PtCl3I (C2/m)

The starting structure is a guess, made by putting other elements into another crystal's structure, and relaxing or resizing it with learned potentials.

How was it computed?
We optimised the atoms and lattice with plane-wave rVV10 in our DFT code, keeping the symmetry. We then ran the hybrid HSE06+D3(BJ) (VASP) and the hybrid LC-ωPBE+SOC (our DFT code) on the result.

Computing times, on virtual CPUs of a shared AMD EPYC server
Method | k-points | One run
rVV10 (our DFT code) | 5×5×5 | 53 s on 1 CPU
r2SCAN+D3(BJ) (our DFT code) | 5×5×5 | 44 s on 1 CPU
TASK (VASP) | 5×5×5 | not given
LC-ωPBE+SOC (our DFT code) | 3×3×3 | 3.9 min on 4 CPUs
HSE06+D3(BJ) (VASP) | 3×3×3 | not given
One run is the wall time to compute the 10-atom cell from scratch, at fixed geometry with those k-points, plus any analysis of its bands, orbitals and charges, which differs between methods.

The formation energy's elemental references include the I2 molecule. LC-ωPBE is a long-range-corrected hybrid that was made for molecules, and leaves out a solid's screening. LC-ωPBE typically makes a semiconductor's gap 4.5 eV too wide. The geometry comes from the rVV10 functional, which tends to make lattice constants too large, by up to about 3%.

Where are the atoms?
The crystal is monoclinic (C2/m). Its primitive cell in POSCAR format:
PtCl3I
1.0
2.4224 -6.3053 0.0004
6.7546 0 0.0004
-4.2923 2.9491 5.9885
Cl I Pt
6 2 2
Direct
0.1953 0.1953 0.1853
0.8047 0.8047 0.8147
0.7481 0.2428 0.6971
0.2519 0.7572 0.3029
0.7572 0.2519 0.3029
0.2428 0.7481 0.6971
0.2854 0.2854 0.8117
0.7146 0.7146 0.1883
0.7586 0.2414 0
0.2414 0.7586 0

Pt has 4 Cl at 2.37 to 2.47 and 2 I at 2.68 Å.

What is known of its stability?
At 0 K, rVV10 finds no imaginary vibration at the zone centre. The machine-learned potential PET-MAD-S 1.6+D3(BJ) relaxes the crystal into a higher symmetry, or very nearly so.

What does the calculation predict?
Property | Method and value
Band gap (eV) | rVV10 gives 0.40, HSE06+D3(BJ) gives 1.27, LC-ωPBE+SOC gives 5.87
Formation energy (eV/atom) | rVV10 gives −0.631
Volume per atom (Å³) | rVV10 gives 25.51
Bulk modulus (GPa) | rVV10 gives 30
Harmonic-mean electron mass (m_e) | rVV10 gives 0.508

In rVV10 the gap is indirect; the valence edge is mainly I p and Cl p; the conduction edge is mainly Pt d and Cl p. TASK in the program VASP disagrees on the harmonic-mean electron mass, giving 0.649 m_e.